Relaxed structures: P4/nmm LaCuOS(001) on Fm-3m Mg2Sn(110)

6 cells of LaCuOS(001) on 3 of Mg2Sn(110), with [100] along [1-1-2]; the film is strained by +4.1% and −1.9% in the plane and −1.2% along its normal. The learned potential PET-MAD placed the film on the substrate, for up to three pairs of terminations. DFT then relaxed up to 6 Å on each side of the interface, with the rest of the substrate held and the rest of the film rigid, and the same atoms of each slab alone.

The interface (36 Cu, 36 La, 60 Mg, 36 O, 36 S and 30 Sn atoms), relaxed in r2SCAN+rVV10:
234
Lattice="4.7641 6.7374 0 -9.5282 6.7374 0 0 0 61.44" pbc="T T F"
Sn -2.38 3.37 6.793
Sn -7.144 10.107 6.793
Sn -2.38 10.107 6.793
Mg 0.003 1.825 7.077
Mg -4.761 4.908 7.079
Mg 0.003 4.908 7.079
Mg -4.761 8.563 7.077
Mg 0.003 8.563 7.077
Mg -4.761 11.646 7.079
Sn -0.001 0 9.288
Mg -2.381 1.732 9.261
Mg -2.379 5.004 9.258
Mg 2.385 5.004 9.258
Sn -4.766 6.738 9.288
Sn -0.001 6.738 9.288
Mg -7.146 8.47 9.261
Mg -2.381 8.47 9.261
Mg -2.379 11.741 9.258
Mg 0 1.684 11.684
Sn -2.382 3.369 11.684
Sn 2.382 3.369 11.684
Mg -4.764 5.053 11.684
Mg 0 5.053 11.684
Mg -4.764 8.422 11.684
Mg 0 8.422 11.684
Sn -2.382 10.106 11.684
Mg -4.764 11.79 11.684
Sn 0 0 14.066
Mg -2.382 1.684 14.066
Mg -7.146 5.053 14.066
Mg -2.382 5.053 14.066
Mg 2.382 5.053 14.066
Sn -4.764 6.737 14.066
Sn 0 6.737 14.066
Mg -7.146 8.422 14.066
Mg -2.382 8.422 14.066
Mg 0 1.684 16.448
Sn -2.382 3.369 16.448
Sn 2.382 3.369 16.448
Mg -4.764 5.053 16.448
Mg 0 5.053 16.448
Mg -4.764 8.422 16.448
Mg 0 8.422 16.448
Sn -2.382 10.106 16.448
Mg -4.764 11.79 16.448
Sn 0 0 18.83
Mg -2.382 1.684 18.83
Mg -7.146 5.053 18.83
Mg -2.382 5.053 18.83
Mg 2.382 5.053 18.83
Sn -4.764 6.737 18.83
Sn 0 6.737 18.83
Mg -7.146 8.422 18.83
Mg -2.382 8.422 18.83
Mg 0 1.684 21.212
Sn -2.382 3.369 21.212
Sn 2.382 3.369 21.212
Mg -4.764 5.053 21.212
Mg 0 5.053 21.212
Mg -4.764 8.422 21.212
Mg 0 8.422 21.212
Sn -2.382 10.106 21.212
Mg -4.764 11.79 21.212
Sn 0 0 23.594
Mg -2.382 1.684 23.594
Mg -7.146 5.053 23.594
Mg -2.382 5.053 23.594
Mg 2.382 5.053 23.594
Sn -4.764 6.737 23.594
Sn 0 6.737 23.594
Mg -7.146 8.422 23.594
Mg -2.382 8.422 23.594
Mg -0.055 5.08 25.896
Mg -0.001 8.473 25.902
Sn 2.335 3.304 26.039
Mg -4.763 5.051 25.955
Mg -4.751 8.407 25.95
Sn -2.405 10.134 26.046
Mg -4.787 11.766 25.967
Mg -0.056 1.593 26.056
Sn -2.363 3.342 26.061
Mg 2.286 5.251 28.08
Sn 0.003 6.868 28.198
Sn -4.706 6.737 28.259
Mg -2.055 5.064 28.37
Mg -7.326 8.476 28.502
Mg -2.52 8.472 28.48
Sn -4.752 13.308 28.474
Mg -6.808 4.915 28.568
Mg -2.721 2.006 28.822
Cu -0.327 1.944 30.019
Cu -3.822 5.158 30.142
Cu -4.049 11.332 30.082
Cu -0.536 8.433 30.186
Cu 2.782 6.657 30.285
Cu -6.125 7.268 30.349
S -1.954 3.758 30.588
S -2.283 9.85 30.691
S -7.815 8.641 31.141
S 0.966 7.46 31.557
S -5.61 11.818 31.599
S -4.779 6.252 31.823
La -1.18 1.198 33.045
La -4.334 3.452 32.994
La 1.271 4.603 32.961
La -7.532 5.726 33.026
La -1.966 6.838 32.981
La -5.169 9.105 32.997
O 0.023 2.929 34.134
O -3.099 5.131 34.192
O -0.38 5.71 34.226
O -6.363 7.431 34.246
O -0.799 8.522 34.161
O -3.931 10.747 34.205
O -2.749 2.363 34.325
O -5.95 4.561 34.312
O 2.401 6.263 34.273
O -9.104 6.843 34.327
O -3.525 7.973 34.268
O -6.741 10.204 34.316
La -4.736 6.272 35.446
La -1.54 4.035 35.503
La 0.797 7.398 35.482
La -7.934 8.542 35.522
La -2.36 9.638 35.521
La -5.526 11.876 35.518
S -1.17 1.223 37.111
S -4.346 3.468 37.111
S 1.212 4.591 37.111
S -7.522 5.714 37.111
S -1.964 6.837 37.111
S -5.14 9.083 37.111
Cu -2.759 2.348 38.441
Cu 0.021 2.908 38.438
Cu -5.935 4.593 38.441
Cu -3.155 5.154 38.438
Cu -0.377 5.716 38.441
Cu 2.403 6.277 38.438
Cu -9.111 6.839 38.441
Cu -6.331 7.4 38.438
Cu -3.553 7.962 38.441
Cu -0.773 8.523 38.438
Cu -6.729 10.208 38.441
Cu -3.949 10.768 38.438
S -1.566 4.03 39.768
S -4.742 6.276 39.768
S 0.816 7.399 39.768
S -7.918 8.521 39.768
S -2.36 9.644 39.768
S -5.536 11.89 39.768
La -1.172 1.223 41.372
La -4.348 3.469 41.372
La 1.21 4.592 41.372
La -7.524 5.715 41.372
La -1.966 6.837 41.372
La -5.142 9.083 41.372
O 0.019 2.907 42.591
O -3.157 5.153 42.591
O 2.401 6.276 42.591
O -6.333 7.399 42.591
O -0.775 8.522 42.591
O -3.951 10.768 42.591
O -2.76 2.345 42.651
O -5.936 4.591 42.651
O -0.378 5.714 42.651
O -9.113 6.837 42.651
O -3.554 7.96 42.651
O -6.731 10.206 42.651
La -1.568 4.032 43.869
La -4.745 6.278 43.869
La 0.813 7.401 43.869
La -7.921 8.524 43.869
La -2.362 9.647 43.869
La -5.539 11.893 43.869
S -1.17 1.223 45.473
S -4.346 3.468 45.473
S 1.212 4.591 45.473
S -7.522 5.714 45.473
S -1.964 6.837 45.473
S -5.14 9.083 45.473
Cu -2.759 2.348 46.803
Cu 0.021 2.908 46.8
Cu -5.935 4.593 46.803
Cu -3.155 5.154 46.8
Cu -0.377 5.716 46.803
Cu 2.403 6.277 46.8
Cu -9.111 6.839 46.803
Cu -6.331 7.4 46.8
Cu -3.553 7.962 46.803
Cu -0.773 8.523 46.8
Cu -6.729 10.208 46.803
Cu -3.949 10.768 46.8
S -1.566 4.03 48.13
S -4.742 6.276 48.13
S 0.816 7.399 48.13
S -7.918 8.521 48.13
S -2.36 9.644 48.13
S -5.536 11.89 48.13
La -1.171 1.223 49.708
La -4.346 3.469 49.708
La 1.212 4.592 49.708
La -7.523 5.715 49.708
La -1.964 6.837 49.708
La -5.14 9.083 49.708
O 0.02 2.908 50.916
O -3.156 5.154 50.916
O 2.402 6.277 50.916
O -6.332 7.4 50.916
O -0.774 8.523 50.916
O -3.95 10.768 50.916
O -2.757 2.347 51.003
O -5.933 4.592 51.003
O -0.375 5.715 51.003
O -9.109 6.838 51.003
O -3.551 7.961 51.003
O -6.727 10.207 51.003
La -1.567 4.033 52.19
La -4.743 6.279 52.19
La 0.815 7.402 52.19
La -7.919 8.525 52.19
La -2.361 9.648 52.19
La -5.537 11.894 52.19
S -1.163 1.218 53.892
S -4.34 3.464 53.892
S 1.218 4.587 53.892
S -7.516 5.71 53.892
S -1.957 6.833 53.892
S -5.134 9.079 53.892
Cu -2.756 2.335 54.717
Cu -5.932 4.58 54.717
Cu -0.374 5.703 54.717
Cu -9.108 6.826 54.717
Cu -3.55 7.949 54.717
Cu -6.726 10.195 54.717

The strained slab of P4/nmm LaCuOS(001) alone (36 Cu, 36 La, 36 O and 36 S atoms), relaxed in r2SCAN+rVV10:
144
Lattice="4.7641 6.7374 0 -9.5282 6.7374 0 0 0 38.4" pbc="T T F"
Cu 0.007 2.897 7.073
Cu -3.169 5.142 7.073
Cu 2.391 6.267 7.073
Cu -6.345 7.389 7.073
Cu -0.786 8.511 7.073
Cu -3.961 10.758 7.073
S -1.58 4.022 7.88
S -4.757 6.266 7.88
S 0.803 7.391 7.88
S -7.929 8.518 7.88
S -2.374 9.635 7.88
S -5.546 11.886 7.88
La -1.19 1.221 9.591
La -4.366 3.466 9.591
La 1.192 4.59 9.591
La -7.542 5.713 9.591
La -1.984 6.835 9.591
La -5.16 9.081 9.591
O 0.003 2.904 10.797
O -3.173 5.15 10.797
O 2.385 6.273 10.797
O -6.349 7.396 10.797
O -0.791 8.518 10.797
O -3.967 10.764 10.797
O -2.777 2.343 10.883
O -5.953 4.589 10.883
O -0.394 5.712 10.882
O -9.128 6.835 10.883
O -3.571 7.957 10.882
O -6.746 10.204 10.882
La -1.586 4.027 12.087
La -4.762 6.273 12.087
La 0.796 7.396 12.087
La -7.938 8.519 12.087
La -2.38 9.642 12.087
La -5.556 11.888 12.087
S -1.188 1.22 13.693
S -4.364 3.465 13.693
S 1.194 4.588 13.693
S -7.54 5.711 13.693
S -1.982 6.834 13.693
S -5.158 9.08 13.693
Cu -2.777 2.345 15.023
Cu 0.003 2.905 15.02
Cu -5.954 4.59 15.023
Cu -3.173 5.151 15.02
Cu -0.395 5.713 15.023
Cu 2.385 6.274 15.02
Cu -9.13 6.836 15.023
Cu -6.349 7.397 15.02
Cu -3.571 7.959 15.023
Cu -0.791 8.52 15.02
Cu -6.747 10.205 15.023
Cu -3.967 10.765 15.02
S -1.584 4.027 16.35
S -4.76 6.273 16.35
S 0.798 7.396 16.35
S -7.936 8.518 16.35
S -2.378 9.641 16.35
S -5.554 11.887 16.35
La -1.19 1.22 17.954
La -4.366 3.466 17.954
La 1.192 4.589 17.954
La -7.542 5.712 17.954
La -1.984 6.835 17.954
La -5.16 9.08 17.954
O -2.779 2.342 19.232
O 0 2.904 19.173
O -5.955 4.588 19.232
O -3.176 5.15 19.173
O -0.397 5.711 19.232
O 2.382 6.273 19.173
O -9.131 6.834 19.232
O -6.352 7.396 19.173
O -3.573 7.957 19.232
O -0.794 8.519 19.173
O -6.749 10.203 19.232
O -3.97 10.764 19.173
La -1.587 4.029 20.451
La -4.763 6.275 20.451
La 0.795 7.398 20.451
La -7.939 8.521 20.451
La -2.381 9.644 20.451
La -5.557 11.89 20.451
S -1.188 1.22 22.055
S -4.364 3.465 22.055
S 1.194 4.588 22.055
S -7.54 5.711 22.055
S -1.982 6.834 22.055
S -5.158 9.08 22.055
Cu -2.777 2.345 23.385
Cu 0.003 2.905 23.382
Cu -5.954 4.59 23.385
Cu -3.173 5.151 23.382
Cu -0.395 5.713 23.385
Cu 2.385 6.274 23.382
Cu -9.13 6.836 23.385
Cu -6.349 7.397 23.382
Cu -3.571 7.959 23.385
Cu -0.791 8.52 23.382
Cu -6.747 10.205 23.385
Cu -3.967 10.765 23.382
S -1.584 4.027 24.712
S -4.76 6.273 24.712
S 0.798 7.396 24.712
S -7.936 8.518 24.712
S -2.378 9.641 24.712
S -5.554 11.887 24.712
La -1.189 1.22 26.29
La -4.365 3.466 26.29
La 1.193 4.589 26.29
La -7.541 5.712 26.29
La -1.983 6.834 26.29
La -5.159 9.08 26.29
O 0.002 2.905 27.498
O -3.174 5.151 27.498
O 2.384 6.274 27.498
O -6.35 7.397 27.498
O -0.792 8.52 27.498
O -3.968 10.765 27.498
O -2.775 2.344 27.585
O -5.951 4.589 27.585
O -0.393 5.712 27.585
O -9.127 6.835 27.585
O -3.569 7.958 27.585
O -6.745 10.204 27.585
La -1.586 4.03 28.772
La -4.762 6.276 28.772
La 0.796 7.399 28.772
La -7.938 8.522 28.772
La -2.38 9.645 28.772
La -5.556 11.891 28.772
S -1.182 1.215 30.473
S -4.358 3.461 30.473
S 1.2 4.584 30.473
S -7.534 5.707 30.473
S -1.976 6.83 30.473
S -5.152 9.076 30.473
Cu -2.774 2.332 31.299
Cu -5.95 4.577 31.299
Cu -0.392 5.7 31.299
Cu -9.126 6.823 31.299
Cu -3.568 7.946 31.299
Cu -6.744 10.192 31.299
